Relaxed surfaces of Li2CrO4 (R-3)

Miller indices refer to the conventional cell with roughly a = 13.9 Å, c = 9.3 Å. A slab's termination, or an adsorbate's site, needn't be the most stable one. Unless it was free, the lattice is the bulk crystal's, which may come from another functional.

A (11-20) slab (12 Cr, 24 Li and 48 O atoms), relaxed in r2SCAN:
84
Lattice="8.6297 0 0 3.3488 8.6882 0 0 0 28.3532" pbc="T T F"
O 7.097 3.46 7.322
O 2.717 0.054 7.55
O 3.72 2.518 7.625
Cr 3.267 1.242 8.505
Li 5.466 7.286 8.486
Li 4.44 3.946 8.559
Cr 7.302 3.12 8.852
Li 6.273 0.161 8.967
O 7.575 1.494 9.058
O 4.556 0.682 9.395
O 9.933 6.984 9.386
O 8.585 3.989 9.464
O 3.065 4.952 9.511
O 3.903 7.516 9.516
O 2.093 1.696 9.582
O 5.906 3.569 9.636
Li 8.437 5.839 9.576
O 6.638 6.523 9.736
Li 0.479 0.778 9.948
Li 1.716 3.504 10.031
Cr 2.739 6.479 10.014
Li 4.399 0.826 11.295
Cr 6.655 6.584 11.378
Li 5.556 3.671 11.48
O 2.619 6.505 11.646
O 8.16 6.04 11.794
O 8.775 0.804 11.872
O 6.437 8.118 11.894
O 4.04 2.594 11.994
O 1.6 3.613 11.995
O 5.513 5.59 11.987
O 6.145 0.355 12.11
O 7.127 2.873 12.258
Li 8.489 4.233 12.516
Li 9.611 7.129 12.529
Cr 7.398 1.298 12.607
Li 1.645 0.251 12.963
Cr 2.817 3.1 12.96
Li 3.909 6.011 13.024
O 2.297 1.854 13.9
O 3.344 4.347 13.885
O 4.376 7.533 14.124
O 7.602 1.155 14.23
O 8.634 4.341 14.468
O 9.681 6.834 14.453
Li 8.07 2.677 15.329
Cr 9.161 5.588 15.393
Li 10.334 8.437 15.39
Cr 4.581 7.39 15.746
Li 2.368 1.559 15.824
Li 3.49 4.455 15.837
O 4.851 5.815 16.095
O 5.833 8.333 16.243
O 6.465 3.099 16.366
O 10.378 5.076 16.359
O 7.938 6.094 16.359
O 5.541 0.57 16.459
O 3.204 7.884 16.481
O 3.818 2.648 16.559
O 9.36 2.183 16.707
Li 6.423 5.017 16.873
Cr 5.324 2.104 16.975
Li 7.579 7.862 17.058
Cr 9.239 2.209 18.34
Li 10.262 5.185 18.322
Li 11.5 7.91 18.405
O 5.34 2.165 18.617
O 6.072 5.119 18.717
O 8.076 1.172 18.837
Li 3.542 2.849 18.777
O 8.914 3.736 18.843
O 9.886 6.992 18.771
O 3.394 4.699 18.889
O 2.045 1.704 18.967
O 7.423 8.006 18.958
O 4.404 7.195 19.295
Li 5.706 8.528 19.386
Cr 4.677 5.568 19.501
Li 7.539 4.742 19.795
Cr 8.711 7.446 19.848
Li 6.512 1.402 19.868
O 8.259 6.171 20.729
O 9.262 8.634 20.804
O 4.882 5.228 21.031

A (21-31) slab (18 Cr, 36 Li and 72 O atoms), relaxed in r2SCAN:
126
Lattice="8.6297 0 0 -0.7084 14.7807 0 0 0 26.3795" pbc="T T F"
O 1.161 6.206 7.449
O 2.179 0.459 7.581
O 7.107 10.373 7.623
Li -0.23 8.977 7.662
O 4.076 14.752 7.715
Li 1.417 2.111 7.898
O 7.48 5.013 7.864
Li 2.887 6.723 7.878
Li 5.56 13.678 7.913
O 4.158 5.356 8.053
O 1.42 9.913 8.253
O 7.181 14.561 8.254
Li 0.974 11.843 8.413
Cr -0.064 6.03 8.504
Cr 2.659 14.621 8.493
Li 6.928 3.411 8.613
O 2.513 3.378 8.734
O 7.9 7.529 8.754
O 2.368 13.012 8.808
O 5.438 12.066 8.904
Cr 6.735 11.054 9.048
O 8.443 2.234 9.137
Cr 3.881 4.204 9.142
O 5.173 3.179 9.246
O 2.67 7.822 9.42
O -0.565 11.905 9.517
Cr 8.049 0.658 9.594
Cr 2.045 9.321 9.661
O 3.472 0.666 9.922
O 0.464 5.394 9.946
Li 3.719 12.133 9.879
Li 1.089 3.579 10.047
O 6.419 9.879 10.151
O 3.23 10.289 10.236
O 6.637 0.598 10.428
Li 5.014 1.663 10.441
Li 7.685 8.422 10.446
O 0.593 0.01 10.53
O 3.625 4.903 10.613
O 0.833 9.253 10.758
Li 3.22 6.749 10.96
Li -0.184 12.911 11.097
Li 4.809 9.58 11.202
Li 2.168 0.88 11.3
O 3.819 13.089 11.592
O 1.623 2.71 11.669
O 4.771 7.676 11.688
Li 0.281 5.979 11.801
Li 5.512 14.026 11.838
O 7.386 7.163 11.868
O 1.36 12.15 12
O 6.842 12.606 12.157
O 4.884 2.347 12.303
Li 4.229 4.21 12.309
O 1.889 6.926 12.341
Li 0.913 10.31 12.404
Cr 5.942 7.023 12.63
Cr 2.558 13.073 12.642
O 5.18 10.599 12.809
O 5.633 5.438 12.936
O 1.99 14.596 12.858
Cr 1.377 3.376 13.148
O 0.12 4.431 13.063
Cr 6.544 11.404 13.231
O 7.801 10.349 13.317
O 2.288 9.343 13.443
O 5.931 0.184 13.522
O 2.741 4.182 13.57
Cr 5.363 1.708 13.737
Cr 1.98 7.758 13.749
Li 7.009 4.47 13.976
O 6.032 7.855 14.039
Li 3.692 10.57 14.07
O 3.037 12.434 14.077
O 1.08 2.174 14.223
O 6.561 2.63 14.379
Li 2.409 0.754 14.541
O 0.535 7.618 14.512
Li 7.641 8.801 14.579
O 3.151 7.105 14.692
O 6.298 12.071 14.711
O 4.103 1.692 14.787
Li 5.753 13.901 15.08
Li 3.113 5.2 15.178
Li 8.105 1.87 15.283
Li 4.701 8.032 15.419
O 7.088 5.528 15.621
O 4.297 9.878 15.766
O 7.329 14.771 15.849
Li 0.236 6.359 15.933
Li 2.907 13.118 15.938
O 1.284 14.182 15.951
O 4.691 4.491 16.143
O 1.502 4.902 16.229
Li 6.832 11.202 16.333
O 7.458 9.387 16.434
Li 4.202 2.648 16.501
O 4.449 14.115 16.457
Cr 5.877 5.46 16.719
Cr -0.128 14.123 16.785
O 8.486 2.876 16.862
O 5.251 6.958 16.959
O 2.748 11.601 17.133
Cr 4.04 10.577 17.237
O -0.521 12.547 17.242
Cr 1.186 3.727 17.332
O 2.483 2.715 17.476
O 5.553 1.769 17.571
O 0.022 7.252 17.625
O 5.408 11.402 17.646
Li 0.994 11.37 17.766
Cr 5.262 0.16 17.886
Cr 7.986 8.75 17.875
Li 6.948 2.938 17.967
O 0.74 0.22 18.126
O 6.501 4.868 18.127
O 3.763 9.424 18.326
Li 2.362 1.103 18.467
Li 5.034 8.057 18.502
O 0.441 9.767 18.515
Li 6.504 12.67 18.481
O 3.845 0.029 18.665
Li 8.151 5.803 18.718
O 0.815 4.408 18.756
O 5.743 14.321 18.798
O 6.761 8.574 18.93

A (01-12) slab (18 Cr, 36 Li and 72 O atoms), relaxed in r2SCAN:
126
Lattice="8.6297 0 0 0 13.9469 0 0 0 27.7244" pbc="T T F"
O 4.969 6.601 7.437
Li 8.555 13.583 7.64
O 8.514 1.615 7.793
O 2.483 2.334 7.848
O 6.899 4.798 7.831
Li 3.865 8.016 7.804
O 7.909 11.876 8.028
Li 3.06 4.063 8.236
Li 7.276 3.004 8.285
Cr 5.72 5.658 8.536
O 1.644 13.822 8.534
Cr 1.329 1.489 8.596
O 2.254 8.971 8.558
O 1.632 5.128 8.833
Li 0.573 8.261 9.13
O 4.748 9.162 9.125
O 5.101 0.287 9.225
O 4.609 4.601 9.151
Li 4.887 12.379 9.246
O 7.786 9.493 9.277
O 3.275 11.369 9.376
Cr 7.779 11.133 9.464
Cr 3.293 9.74 9.582
O 6.337 6.583 9.767
O 6.661 2.334 9.971
Li 1.95 12.646 9.995
Li 6.283 8.496 10.058
O 1.158 1.977 10.158
O 6.36 11.587 10.16
Cr 5.477 1.29 10.441
Cr 1.256 5.445 10.373
O 0.389 11.588 10.443
O 0.988 7.068 10.531
O 8.511 4.647 10.8
O 4.155 2.164 10.886
Li 4.219 4.111 10.949
Li 8.216 2.764 11.026
O 2.986 9.355 11.143
O 2.494 4.988 11.36
Li 6.982 5.697 11.398
Li 2.469 1.534 11.54
O 2.623 13.521 11.638
O 6.01 0.402 11.724
Li 6.188 12.429 11.889
Li 1.622 8.166 11.965
O 6.09 8.918 11.995
O 5.548 4.656 12.288
Li 0.433 11.132 12.35
O 0.084 9.237 12.441
O 4.458 11.737 12.425
Li 4.404 9.796 12.483
O 8.122 2.323 12.912
O 7.584 6.872 12.868
Cr 3.176 12.642 12.907
Cr 7.346 8.489 12.961
O 7.559 12.014 13.205
O 2.122 2.215 13.339
Li 2.403 5.361 13.278
Li 6.569 1.264 13.363
O 1.99 11.627 13.409
O 2.352 7.31 13.576
Cr 5.287 4.153 13.828
O 5.194 2.516 13.858
Cr 0.703 2.821 13.897
O 0.795 4.458 13.867
O 3.637 13.611 14.149
O 4 9.294 14.315
Li 3.586 1.612 14.447
O 3.867 4.759 14.385
Li 8.05 5.71 14.362
O 7.06 8.907 14.52
O 6.497 4.651 14.812
Cr 2.814 8.278 14.818
Cr 7.273 12.432 14.764
O 7.035 0.102 14.856
Li 1.585 11.124 15.241
O 1.532 9.183 15.3
O 5.906 11.684 15.283
O 0.442 2.318 15.436
Li 5.557 9.788 15.375
O 8.529 12.002 15.729
Li 8.431 8.491 15.835
Li 4.367 12.755 15.76
O 8.609 6.571 16
O 3.366 7.399 16.087
Li 3.52 5.44 16.185
Li 7.637 1.276 16.326
O 3.495 1.985 16.365
O 3.003 11.566 16.582
Li 6.403 4.209 16.698
Li 1.771 2.863 16.775
O 1.834 4.809 16.839
O 6.108 2.326 16.924
O 5.002 13.852 17.193
Cr 0.513 5.683 17.283
O 5.6 9.332 17.282
Cr 4.733 1.528 17.351
O 4.831 4.997 17.567
O 8.259 9.334 17.564
Li 4.039 8.275 17.729
Li 8.336 12.424 17.667
O 7.958 4.64 17.753
O 8.282 0.391 17.958
Cr 2.696 11.181 18.143
O 2.714 9.551 18.348
Cr 6.84 9.787 18.26
O 6.833 11.428 18.447
O 0.888 6.686 18.499
Li 1.103 8.541 18.478
O 1.38 2.373 18.574
O 1.241 11.759 18.6
Li 5.416 12.66 18.595
O 4.357 1.845 18.892
Cr 4.661 5.484 19.128
Cr 0.269 1.316 19.188
O 4.346 7.098 19.191
O 3.735 11.95 19.166
Li 7.343 3.969 19.44
Li 2.929 2.911 19.488
O 6.71 9.044 19.696
O 7.72 2.176 19.893
O 3.506 4.639 19.876
O 6.105 5.358 19.931
Li 2.125 12.905 19.92
Li 6.064 7.337 20.085
O 1.02 0.372 20.288

A (3-1-21) slab (18 Cr, 36 Li and 72 O atoms), relaxed in r2SCAN:
126
Lattice="8.6297 0 0 0.7084 14.7807 0 0 0 26.4218" pbc="T T F"
O 5.32 2.748 7.339
O 3.345 12.962 7.33
Li 4.954 0.901 7.413
O 0.335 6.658 7.391
Li 7.928 5.068 7.464
O 0.785 12.336 7.598
Li 1.985 5.291 7.912
O 0.658 3.942 8.217
O 7.025 14.507 8.24
O 3.761 4.699 8.339
Cr 2.055 12.942 8.317
Cr 5.152 3.841 8.522
O 6.411 4.911 8.51
O 1.215 8.957 8.499
Li 4.321 11.796 8.537
O 4.615 9.925 8.582
Li 7.977 0.423 8.8
Cr 0.703 7.47 8.774
O 1.712 14.485 8.879
O 4.008 0.432 9.033
O 1.93 6.547 9.445
Cr 5.996 14.312 9.509
O 5.007 7.468 9.562
O 2.54 11.966 9.615
O 7.985 2.144 9.716
Cr 0.549 3.261 9.715
Li 3.724 6.149 9.653
O 5.567 12.75 9.734
Li 2.299 0.651 9.813
Li 6.542 6.383 9.811
O 8.071 7.502 9.829
Cr 4.697 9.05 9.927
Li 1.785 10.229 9.917
O 5.109 3.094 9.985
O 1.975 2.549 10.07
O 3.258 9.174 10.718
O 0.263 4.429 10.835
O 5.978 0.155 10.867
Li 6.446 2.053 10.915
O 5.901 9.652 10.887
Li 3.507 3.194 11.066
Li 1.606 5.811 11.188
Li 7.66 8.895 11.157
Li 5.741 11.535 11.309
O 8.999 10.335 11.385
Li 2.791 12.684 11.379
O 3.484 5.179 11.485
O 3.388 14.581 11.519
O 6.114 5.638 11.579
O 7.267 12.213 12.246
Li 7.591 4.609 12.269
Cr 4.726 5.758 12.433
O 1.359 7.221 12.422
Li 2.846 8.478 12.45
O 4.131 11.725 12.413
Cr 8.69 11.451 12.55
O 3.651 2.064 12.643
O 7.082 2.787 12.622
O 1.252 12.578 12.599
Li 6.873 14.052 12.629
O 4.452 7.312 12.834
Cr 3.204 0.492 12.898
O 7.508 8.008 12.924
Cr 8.775 7.169 13.524
O 5.179 14.433 13.498
O 7.527 0.348 13.588
O 4.897 4.873 13.8
O 8.328 5.596 13.779
Li 5.814 8.389 13.793
O 2.805 9.863 13.823
Cr 3.997 10.99 13.872
O 1.989 0.44 14
Cr 7.252 1.902 13.989
O 8.555 10.716 14.009
Li 1.211 13.963 13.972
Li 4.388 3.051 14.152
O 5.42 10.229 14.176
O 5.865 2.023 14.842
O 8.495 2.481 14.937
O 0.669 7.86 14.903
Li 1.266 9.757 15.042
O 3.688 12.106 15.037
Li 6.946 10.907 15.112
Li 1.743 1.849 15.234
Li 5.027 13.546 15.265
Li 8.472 4.466 15.356
Li 5.533 5.608 15.507
O 6.786 12.789 15.535
O 3.085 3.232 15.587
O 6.001 7.506 15.555
O 0.799 13.267 15.704
O 6.87 4.566 16.436
O 1.374 5.112 16.352
Li 2.272 12.212 16.504
Cr 7.99 13.391 16.495
O 3.908 0.159 16.593
Li 5.437 1.278 16.61
Li 1.05 7.01 16.609
Cr 2.8 4.4 16.707
O 3.993 5.516 16.706
O 7.12 9.691 16.688
Li 8.255 1.512 16.769
O 1.517 10.475 16.807
O 6.972 0.193 16.859
Cr 6.691 8.129 16.912
O 1.419 1.114 16.977
O 7.971 7.228 17.389
O 2.345 7.956 17.543
Cr 2.646 0.191 17.648
Li 4.002 7.238 17.622
O 8.072 12.516 17.84
O 5.567 2.749 17.912
Cr 6.827 3.819 17.9
Li 8.366 10.645 17.885
O 2.843 13.484 17.922
O 8.217 2.961 18.083
Cr 2.003 9.499 18.104
O 2.691 3.718 18.205
O 5.662 7.934 18.181
Li 1.364 2.369 18.51
O 3.273 10.105 18.824
O 3.013 1.003 19.031
Li 4.051 2.593 18.958
Li 7.024 6.759 19.009
O 6.658 4.913 19.083
O 0.712 9.479 19.092
